Relaxed structures from a DFT study of Mg on Ga's site at the Ga core of the 30° Shockley partial in GaAs (F-43m)

They can include metastable forms and reference structures, such as a clean host or a free molecule. Learned potentials proposed many of the starting structures, and made any amorphous part.

The defect in the dipole's cell (As288Ga287Mg, charge +1), relaxed in r2SCAN:
576
Lattice="21.4436 -19.6645 0.9696 20.3312 19.6645 -0.8532 0 0 16.0337" pbc="T T T"
As 12.494 9.414 -0.37
Ga 28.724 10.223 -0.284
As 17.196 6.134 -0.189
As 24.153 6.121 -0.154
Ga 19.516 6.943 -0.157
Ga 26.46 6.934 -0.204
As 19.488 9.398 -0.171
As 26.427 9.387 -0.211
Ga 14.827 10.227 -0.241
Ga 21.804 10.208 -0.164
As 14.85 12.685 -0.217
Ga 24.115 13.478 -0.155
Ga 17.262 3.682 -0.121
Ga 24.223 3.667 -0.098
As 21.805 12.664 -0.129
Ga 17.177 13.496 -0.142
As 24.141 15.933 -0.079
Ga 22.028 0.397 0.043
As 17.247 15.955 -0.048
Ga 19.574 16.775 -0.027
As 12.969 -0.455 0.141
Ga 15.215 0.415 0.052
Ga 26.853 -2.866 0.227
As 31.522 -3.619 0.315
Ga 12.988 -2.916 0.288
Ga 10.73 -6.304 0.472
Ga 31.578 -6.066 0.462
As 10.758 -3.895 0.476
As 8.393 -7.007 0.596
Ga 6.103 -2.898 0.718
Mg 33.924 -2.805 0.843
As 6.142 -0.424 0.858
Ga 3.905 0.446 0.967
As 41.224 -0.423 1.103
Ga 38.929 0.405 1.173
As 4.222 2.888 1.204
Ga 6.584 3.692 1.265
As 34.208 -0.303 1.384
As 6.639 6.148 1.367
Ga 34.493 3.747 1.52
As 34.532 6.193 1.552
Ga 8.985 6.937 1.553
Ga 11.33 10.276 1.604
As 11.428 2.812 1.68
As 32.186 3.02 1.692
As 13.689 6.134 1.715
Ga 29.911 6.995 1.68
As 29.892 9.435 1.698
As 9.583 -0.62 1.764
Ga 13.743 3.678 1.794
As 27.625 6.131 1.792
Ga 16.017 6.948 1.799
Ga 22.994 6.935 1.85
As 16 9.404 1.775
As 22.962 9.39 1.837
Ga 18.323 10.217 1.829
Ga 25.272 10.201 1.802
As 25.264 12.654 1.831
As 18.434 2.857 1.907
As 25.387 2.852 1.91
Ga 20.748 3.67 1.917
Ga 27.687 3.674 1.853
As 20.681 6.124 1.856
As 18.339 12.675 1.864
Ga 20.657 13.49 1.885
As 23.221 -0.421 2.046
As 30.073 -0.409 1.952
Ga 25.525 0.397 2.006
As 20.714 15.948 1.971
Ga 23.028 16.776 1.952
As 16.277 -0.414 2.112
Ga 11.766 0.399 2.075
Ga 18.577 0.407 2.067
As 18.729 -16.789 2.22
Ga 21.039 -15.957 2.179
As 21.04 -3.685 2.188
Ga 16.409 -2.867 2.217
Ga 23.354 -2.873 2.189
As 21.109 -13.501 2.258
Ga 16.501 -12.665 2.322
Ga 23.429 -12.684 2.263
As 16.505 -10.215 2.343
As 23.45 -10.227 2.29
Ga 18.815 -9.404 2.295
Ga 25.775 -9.415 2.33
As 18.79 -6.95 2.276
As 25.763 -6.959 2.302
Ga 21.103 -6.138 2.257
As 14.117 -3.703 2.307
As 28.028 -3.681 2.283
Ga 30.351 -2.842 2.273
Ga 14.157 -6.158 2.355
Ga 28.09 -6.138 2.367
Ga 9.558 -3.008 2.407
Ga 32.194 0.681 2.394
As 30.453 -10.253 2.476
Ga 11.877 -9.441 2.473
As 11.862 -6.998 2.498
As 32.795 -6.912 2.506
Ga 7.234 -6.2 2.614
As 7.253 -3.755 2.667
Ga 7.495 0.419 2.746
Ga 35.146 -6.122 2.758
As 35.248 -3.682 2.884
Ga 37.557 -2.901 2.964
As 2.836 -0.423 2.975
Ga 0.551 0.423 3.039
As 37.796 -0.435 3.169
Ga 35.525 0.425 3.295
As 7.797 2.831 3.257
As 35.632 2.9 3.497
Ga 10.171 3.591 3.606
As 10.165 6.076 3.59
Ga 33.382 6.992 3.574
As 12.494 9.412 3.636
Ga 31.085 3.855 3.71
As 31.052 6.27 3.694
Ga 12.492 6.938 3.692
Ga 28.738 10.224 3.722
As 14.927 2.856 3.841
As 28.847 2.857 3.847
As 17.19 6.126 3.819
Ga 26.468 6.945 3.801
As 19.49 9.396 3.835
As 26.434 9.398 3.796
Ga 14.829 10.215 3.772
Ga 21.807 10.21 3.844
As 14.852 12.674 3.799
As 21.92 2.853 3.931
Ga 17.254 3.671 3.891
Ga 24.225 3.668 3.908
As 24.162 6.123 3.851
Ga 19.512 6.939 3.852
As 21.818 12.669 3.877
Ga 17.178 13.489 3.873
Ga 24.132 13.488 3.852
As 24.185 15.949 3.925
Ga 22.064 0.401 4.04
Ga 28.927 0.371 3.971
As 17.268 15.947 3.99
Ga 19.583 16.775 4
As 19.767 -0.417 4.061
As 26.634 -0.423 4.054
Ga 15.056 0.412 4.086
As 22.187 -16.78 4.178
Ga 17.591 -15.945 4.243
Ga 24.515 -15.948 4.184
As 17.576 -3.688 4.217
As 24.523 -3.691 4.219
Ga 19.879 -2.87 4.184
As 12.732 -0.434 4.197
As 17.65 -13.49 4.312
As 24.588 -13.494 4.27
Ga 19.959 -12.675 4.27
Ga 26.92 -12.68 4.33
As 19.97 -10.219 4.297
As 26.954 -10.22 4.347
Ga 22.287 -9.407 4.291
As 15.328 -6.962 4.344
As 22.266 -6.953 4.271
Ga 17.632 -6.141 4.282
Ga 24.588 -6.145 4.292
Ga 12.941 -2.883 4.3
Ga 26.84 -2.87 4.251
As 13.051 -10.237 4.446
Ga 15.351 -9.411 4.358
As 29.303 -6.928 4.397
As 31.677 -3.574 4.366
Ga 29.289 -9.4 4.452
Ga 10.672 -6.141 4.489
Ga 31.637 -6.055 4.478
As 10.638 -3.661 4.499
As 8.385 -6.992 4.603
Ga 6.173 -2.9 4.719
Ga 34.08 -2.858 4.848
As 6.418 -0.436 4.816
Ga 4.093 0.421 4.938
Ga 32.254 0.654 4.878
As 41.164 -0.423 5.136
Ga 38.874 0.418 5.214
As 4.251 2.877 5.202
As 34.383 -0.43 5.298
Ga 6.599 3.682 5.258
As 6.649 6.143 5.363
Ga 34.511 3.77 5.51
As 34.537 6.207 5.565
Ga 8.989 6.936 5.553
Ga 11.331 10.262 5.614
As 11.386 2.788 5.711
As 32.233 2.979 5.659
As 13.677 6.116 5.727
Ga 29.904 7.008 5.723
As 29.89 9.444 5.72
Ga 13.723 3.653 5.811
Ga 27.677 3.679 5.833
As 27.619 6.136 5.802
Ga 16.01 6.931 5.808
As 16.001 9.39 5.783
As 22.962 9.387 5.844
Ga 18.325 10.206 5.837
Ga 25.271 10.196 5.811
As 25.26 12.647 5.845
As 30.243 -0.355 5.949
As 18.44 2.856 5.911
As 25.379 2.854 5.92
Ga 20.751 3.67 5.923
As 20.683 6.123 5.862
Ga 22.996 6.933 5.854
As 18.347 12.665 5.871
Ga 20.666 13.485 5.889
Ga 18.595 0.406 6.038
Ga 25.489 0.399 6.044
As 20.736 15.943 5.978
Ga 23.046 16.782 5.95
As 16.302 -0.42 6.058
As 23.195 -0.422 6.072
As 18.725 -16.783 6.235
Ga 21.038 -15.951 6.192
As 21.037 -3.685 6.204
Ga 16.409 -2.872 6.209
Ga 23.349 -2.874 6.203
As 21.108 -13.496 6.268
Ga 16.509 -12.661 6.33
Ga 23.427 -12.673 6.273
As 23.455 -10.217 6.299
Ga 18.816 -9.402 6.307
Ga 25.782 -9.403 6.34
As 18.788 -6.949 6.291
As 25.779 -6.945 6.31
Ga 14.161 -6.161 6.349
Ga 21.101 -6.139 6.27
As 14.118 -3.708 6.285
As 28.081 -3.659 6.277
Ga 30.416 -2.792 6.293
Ga 11.626 0.387 6.271
As 16.507 -10.212 6.357
Ga 11.877 -9.443 6.449
As 11.865 -7.002 6.44
Ga 28.11 -6.12 6.374
As 30.453 -10.254 6.482
As 32.792 -6.928 6.53
Ga 7.23 -6.213 6.633
Ga 9.526 -3.006 6.624
As 7.229 -3.772 6.712
Ga 35.133 -6.148 6.763
As 35.184 -3.685 6.893
As 2.878 -0.415 6.917
Ga 7.352 0.439 6.946
Ga 37.532 -2.879 6.956
Ga 0.588 0.425 6.999
As 37.708 -0.416 7.213
As 9.517 -0.613 7.254
As 7.76 2.857 7.286
Ga 35.403 0.439 7.358
As 35.602 2.9 7.502
Ga 10.15 3.609 7.628
As 10.156 6.086 7.601
Ga 33.371 6.999 7.585
As 12.495 9.409 7.646
Ga 31.09 3.728 7.691
As 31.071 6.182 7.691
Ga 12.49 6.937 7.702
Ga 28.723 10.224 7.736
As 14.948 2.853 7.848
As 28.818 2.88 7.845
As 17.199 6.127 7.825
Ga 26.459 6.935 7.813
As 19.492 9.393 7.845
As 26.427 9.387 7.807
Ga 14.83 10.212 7.773
As 14.858 12.674 7.799
Ga 29.005 0.432 7.915
As 21.914 2.852 7.942
Ga 17.263 3.677 7.895
Ga 24.221 3.669 7.918
As 24.152 6.122 7.862
Ga 19.518 6.939 7.859
Ga 21.808 10.205 7.852
As 21.811 12.661 7.887
Ga 17.188 13.486 7.874
Ga 24.119 13.477 7.862
As 24.15 15.932 7.939
As 26.701 -0.412 8.031
As 17.261 15.946 7.971
Ga 19.589 16.777 7.993
As 19.724 -0.415 8.079
Ga 15.214 0.415 8.068
Ga 22.027 0.399 8.059
As 22.198 -16.78 8.179
Ga 24.526 -15.951 8.183
As 17.557 -3.684 8.227
As 24.543 -3.684 8.22
Ga 19.861 -2.867 8.192
Ga 26.868 -2.862 8.244
As 12.969 -0.455 8.158
Ga 17.579 -15.958 8.256
As 17.642 -13.5 8.322
As 24.592 -13.496 8.271
Ga 19.953 -12.68 8.281
Ga 26.926 -12.69 8.332
As 19.972 -10.224 8.306
Ga 22.289 -9.407 8.3
As 22.273 -6.952 8.278
Ga 17.619 -6.138 8.292
Ga 24.596 -6.139 8.297
Ga 12.988 -2.916 8.305
As 26.955 -10.227 8.354
Ga 15.338 -9.41 8.368
As 15.312 -6.957 8.356
As 29.297 -6.935 8.409
As 31.643 -3.586 8.397
As 13.029 -10.217 8.457
Ga 29.288 -9.407 8.461
Ga 10.73 -6.304 8.49
Ga 31.628 -6.069 8.499
As 10.758 -3.895 8.493
As 8.392 -7.006 8.613
Ga 6.109 -2.898 8.735
Ga 33.999 -2.816 8.873
As 6.144 -0.424 8.876
Ga 3.907 0.447 8.986
As 41.226 -0.422 9.12
Ga 38.932 0.41 9.191
As 4.223 2.888 9.222
As 34.168 -0.376 9.326
Ga 6.585 3.692 9.282
As 6.639 6.147 9.384
Ga 34.49 3.742 9.538
As 34.528 6.186 9.569
Ga 8.984 6.934 9.569
Ga 11.33 10.255 9.626
As 11.428 2.81 9.696
As 32.194 2.984 9.707
As 13.689 6.131 9.732
Ga 29.909 6.994 9.7
As 29.892 9.434 9.717
As 9.584 -0.621 9.782
Ga 13.743 3.676 9.811
As 27.623 6.131 9.81
Ga 16.02 6.937 9.812
As 16.007 9.39 9.785
Ga 18.327 10.21 9.844
Ga 25.271 10.201 9.82
As 25.265 12.653 9.849
As 18.434 2.857 9.925
As 25.384 2.853 9.926
Ga 20.747 3.67 9.935
Ga 27.683 3.674 9.87
As 20.68 6.123 9.874
Ga 22.993 6.935 9.867
As 22.962 9.389 9.855
As 18.345 12.668 9.88
Ga 20.663 13.486 9.9
As 30.045 -0.417 9.972
Ga 25.52 0.4 10.023
As 20.725 15.943 9.986
Ga 23.036 16.776 9.968
As 16.277 -0.414 10.129
As 23.217 -0.42 10.06
Ga 11.766 0.398 10.091
Ga 18.576 0.407 10.084
As 18.732 -16.79 10.238
Ga 21.043 -15.956 10.197
As 21.036 -3.686 10.201
Ga 16.408 -2.867 10.234
Ga 23.348 -2.873 10.198
As 21.109 -13.501 10.275
Ga 16.499 -12.671 10.339
Ga 23.429 -12.683 10.28
As 23.451 -10.227 10.307
Ga 18.812 -9.406 10.311
Ga 25.777 -9.413 10.347
As 18.788 -6.953 10.292
As 25.768 -6.957 10.318
Ga 21.1 -6.14 10.272
As 14.116 -3.703 10.325
As 28.051 -3.682 10.291
Ga 30.379 -2.833 10.334
As 16.503 -10.22 10.359
Ga 14.156 -6.157 10.372
Ga 28.095 -6.137 10.388
Ga 9.56 -3.008 10.425
Ga 32.17 0.642 10.417
As 30.451 -10.257 10.495
Ga 11.875 -9.439 10.492
As 11.861 -6.996 10.516
As 32.794 -6.935 10.541
Ga 7.235 -6.199 10.632
As 7.255 -3.755 10.686
Ga 35.137 -6.156 10.761
As 35.191 -3.695 10.845
Ga 7.496 0.418 10.763
Ga 37.546 -2.898 10.951
As 2.835 -0.423 10.992
Ga 0.549 0.422 11.059
As 37.788 -0.441 11.179
Ga 35.499 0.353 11.307
As 7.797 2.83 11.274
As 35.617 2.848 11.498
Ga 10.171 3.589 11.622
As 10.164 6.072 11.606
Ga 33.378 6.987 11.589
Ga 31.088 3.835 11.72
As 31.052 6.253 11.707
Ga 12.492 6.932 11.71
As 12.494 9.403 11.657
Ga 28.736 10.225 11.739
As 17.19 6.126 11.838
Ga 26.466 6.945 11.819
As 26.433 9.398 11.814
Ga 14.832 10.201 11.773
As 14.858 12.654 11.794
As 14.927 2.856 11.859
As 21.919 2.853 11.949
As 28.842 2.853 11.863
Ga 17.254 3.672 11.909
Ga 24.223 3.668 11.926
As 24.16 6.123 11.869
Ga 19.511 6.939 11.87
As 19.49 9.396 11.854
Ga 21.807 10.21 11.862
As 21.818 12.668 11.895
Ga 17.179 13.485 11.884
Ga 24.131 13.488 11.87
As 24.186 15.948 11.944
Ga 28.913 0.37 11.997
As 17.256 15.943 11.981
Ga 19.574 16.771 11.999
As 19.767 -0.418 12.079
As 26.623 -0.427 12.068
Ga 15.057 0.412 12.103
Ga 22.063 0.4 12.057
As 22.186 -16.782 12.196
Ga 24.515 -15.95 12.202
As 17.576 -3.689 12.234
As 24.51 -3.696 12.223
Ga 19.878 -2.87 12.199
Ga 26.823 -2.875 12.247
As 12.732 -0.434 12.214
Ga 17.576 -15.968 12.259
As 17.641 -13.508 12.327
As 24.586 -13.496 12.287
Ga 19.95 -12.685 12.287
Ga 26.918 -12.683 12.347
As 19.965 -10.228 12.313
Ga 22.281 -9.413 12.307
As 22.261 -6.958 12.285
Ga 17.631 -6.143 12.298
Ga 24.582 -6.15 12.305
Ga 12.941 -2.883 12.317
As 26.951 -10.224 12.365
Ga 15.349 -9.414 12.374
As 15.328 -6.964 12.361
As 29.298 -6.936 12.417
As 31.655 -3.586 12.408
As 13.05 -10.241 12.463
Ga 29.286 -9.406 12.472
Ga 10.671 -6.14 12.507
Ga 31.631 -6.068 12.51
As 10.639 -3.66 12.518
As 8.384 -6.991 12.621
Ga 6.173 -2.9 12.737
As 6.418 -0.436 12.833
Ga 34.061 -2.88 12.87
Ga 32.25 0.621 12.904
Ga 4.092 0.419 12.955
As 41.152 -0.426 13.15
Ga 38.859 0.407 13.243
As 4.249 2.874 13.22
As 34.378 -0.453 13.338
Ga 6.598 3.68 13.275
As 6.647 6.139 13.38
Ga 34.506 3.748 13.512
As 34.534 6.19 13.575
Ga 8.988 6.932 13.57
Ga 11.327 10.262 13.631
As 11.386 2.788 13.728
As 32.228 2.956 13.672
As 13.677 6.117 13.746
Ga 29.904 7.005 13.733
As 29.89 9.442 13.734
Ga 13.723 3.654 13.829
Ga 27.675 3.678 13.85
As 27.619 6.135 13.818
Ga 16.008 6.938 13.826
As 15.996 9.396 13.8
Ga 25.269 10.197 13.829
As 18.439 2.857 13.93
As 25.378 2.851 13.936
Ga 20.751 3.67 13.942
As 20.682 6.124 13.881
Ga 22.995 6.934 13.872
As 22.96 9.388 13.862
Ga 18.321 10.21 13.853
As 25.258 12.647 13.863
As 18.341 12.669 13.889
Ga 20.66 13.487 13.905
As 30.226 -0.38 13.962
As 20.722 15.945 13.988
Ga 23.035 16.781 13.964
As 16.302 -0.42 14.076
As 23.194 -0.424 14.089
Ga 18.595 0.407 14.056
Ga 25.488 0.395 14.064
Ga 21.031 -15.956 14.208
As 21.035 -3.688 14.219
Ga 16.411 -2.872 14.226
Ga 23.347 -2.876 14.216
As 18.718 -16.791 14.251
As 21.102 -13.501 14.285
Ga 16.504 -12.669 14.345
Ga 23.421 -12.679 14.29
As 23.447 -10.224 14.314
Ga 18.813 -9.406 14.323
As 18.786 -6.952 14.306
As 25.763 -6.957 14.324
Ga 21.099 -6.141 14.285
As 14.119 -3.708 14.302
As 28.021 -3.675 14.272
Ga 30.336 -2.829 14.313
Ga 11.626 0.388 14.288
As 16.504 -10.218 14.372
Ga 25.773 -9.413 14.356
Ga 14.161 -6.162 14.365
Ga 28.09 -6.134 14.39
As 30.45 -10.261 14.5
Ga 11.877 -9.445 14.465
As 11.865 -7.003 14.456
As 32.792 -6.934 14.551
Ga 9.525 -3.006 14.642
Ga 7.228 -6.212 14.65
Ga 35.147 -6.158 14.748
As 7.227 -3.772 14.731
As 35.197 -3.739 14.85
Ga 37.505 -2.905 14.948
As 2.873 -0.416 14.932
Ga 0.582 0.42 15.013
Ga 7.352 0.439 14.963
As 37.693 -0.43 15.234
As 9.517 -0.612 15.271
As 7.759 2.857 15.303
Ga 35.394 0.448 15.418
As 35.606 2.913 15.512
Ga 10.149 3.609 15.645
As 10.156 6.087 15.618
Ga 33.374 6.993 15.597
Ga 31.087 3.73 15.701
As 31.071 6.183 15.702
Ga 12.488 6.942 15.719
Ga 29.012 0.429 15.937
As 14.948 2.854 15.866
As 28.818 2.877 15.86
As 26.705 -0.414 16.049
As 21.915 2.851 15.96
As 19.724 -0.415 16.097
As 22.192 -16.784 16.194
Ga 24.52 -15.955 16.199
As 17.56 -3.684 16.245
As 24.532 -3.686 16.238
Ga 19.865 -2.868 16.21
Ga 17.58 -15.952 16.271
As 17.643 -13.495 16.339
As 24.586 -13.503 16.287
Ga 19.953 -12.679 16.298
Ga 26.919 -12.699 16.349
As 19.971 -10.223 16.323
Ga 22.287 -9.409 16.317
As 22.27 -6.954 16.295
Ga 17.62 -6.139 16.308
Ga 24.591 -6.142 16.315
As 26.942 -10.24 16.37
Ga 15.339 -9.411 16.383
As 15.313 -6.958 16.372
As 29.269 -6.963 16.422
As 13.03 -10.221 16.471
Ga 29.272 -9.425 16.477
